Relaxed structures from a DFT study of gaseous CHF2I; name: difluoroiodomethane

They can include metastable forms and fragments. An ion may have rearranged or come apart. Learned potentials proposed many of the starting structures.

The neutral form of CHF2I (1 C, 2 F, 1 H and 1 I atoms, singlet), relaxed in ωB97X-D3(BJ):
5
pbc="F F F"
C -0.091 -0.031 -0.151
H -0.233 -1.011 -0.608
F -1.286 0.51 0.143
F 0.542 0.784 -1.012
I 1.067 -0.252 1.628

The cation of CHF2I (1 C, 2 F, 1 H and 1 I atoms, charge +1, doublet), relaxed in ωB97X-D3(BJ):
5
pbc="F F F"
C -0.163 -0.017 -0.25
H -0.266 -1.05 -0.584
F -1.256 0.545 0.157
F 0.546 0.744 -1.021
I 1.14 -0.223 1.698

The anion of CHF2I (1 C, 2 F, 1 H and 1 I atoms, charge -1, doublet), relaxed in ωB97X-D3(BJ):
5
pbc="F F F"
C -0.234 0.536 -0.538
H 0.169 0.076 0.375
F -1.54 0.327 -0.756
F 0.449 0.271 -1.66
I 1.156 -1.21 2.578
